Relaxed structures from a DFT study of these cases:
- an antiparallel bilayer of SnSe2 in AbC AcB stacking; sites lettered from the bottom, anions in capitals
- an antiparallel bilayer of SnSe2 midway between AbC AcB and AbC BaC stacking; sites lettered from the bottom, anions in capitals

They can include metastable forms, forms that only their symmetry keeps from distorting, and reference structures, such as a clean host or a free molecule. Many lattices were held, and may come from another functional.

A free-standing sheet (4 Se and 2 Sn atoms), relaxed in r2SCAN+rVV10:
6
Lattice="3.3045 -1.9078 0 3.3045 1.9078 0 0 0 24" pbc="T T F"
Se 0 0 7.283
Sn 2.203 0 8.864
Se 4.406 0 10.447
Se 0 0 13.554
Sn 4.406 0 15.137
Se 2.203 0 16.716

A free-standing sheet (4 Se and 2 Sn atoms), relaxed in r2SCAN+rVV10 with the layers' lateral shift held:
6
Lattice="3.3045 -1.9078 0 3.3045 1.9078 0 0 0 24" pbc="T T F"
Se 6.604 0 7.213
Sn 2.201 0 8.793
Se 4.412 0 10.376
Se 1.108 0 13.624
Sn 5.506 0 15.207
Se 3.3 0 16.787

A free-standing sheet (4 Se and 2 Sn atoms), relaxed in rev-vdW-DF2:
6
Lattice="3.3242 -1.9192 0 3.3242 1.9192 0 0 0 24" pbc="T T F"
Se 0 0 7.339
Sn 2.216 0 8.944
Se 4.432 0 10.555
Se 0 0 13.444
Sn 4.432 0 15.058
Se 2.216 0 16.66

A free-standing sheet (4 Se and 2 Sn atoms), relaxed in rev-vdW-DF2 with the layers' lateral shift held:
6
Lattice="3.3242 -1.9192 0 3.3242 1.9192 0 0 0 24" pbc="T T F"
Se 6.64 0 7.254
Sn 2.214 0 8.859
Se 4.443 0 10.47
Se 1.119 0 13.53
Sn 5.538 0 15.141
Se 3.315 0 16.746

A free-standing sheet (2 Se and 1 Sn atoms), relaxed in LDA with the lattice free:
3
Lattice="3.266 -1.8856 0 3.266 1.8856 0 0 0 18" pbc="T T F"
Se 0 0 7.417
Sn 2.177 0 9
Se 4.355 0 10.583

A free-standing sheet (4 Se and 2 Sn atoms), relaxed in LDA:
6
Lattice="3.266 -1.8856 0 3.266 1.8856 0 0 0 24" pbc="T T F"
Se 0 0 7.468
Sn 2.177 0 9.051
Se 4.355 0 10.646
Se 0 0 13.353
Sn 4.355 0 14.951
Se 2.177 0 16.531

A free-standing sheet (4 Se and 2 Sn atoms), relaxed in LDA with the layers' lateral shift held:
6
Lattice="3.266 -1.8856 0 3.266 1.8856 0 0 0 24" pbc="T T F"
Se 6.521 0 7.377
Sn 2.175 0 8.96
Se 4.368 0 10.554
Se 1.102 0 13.446
Sn 5.441 0 15.04
Se 3.255 0 16.623
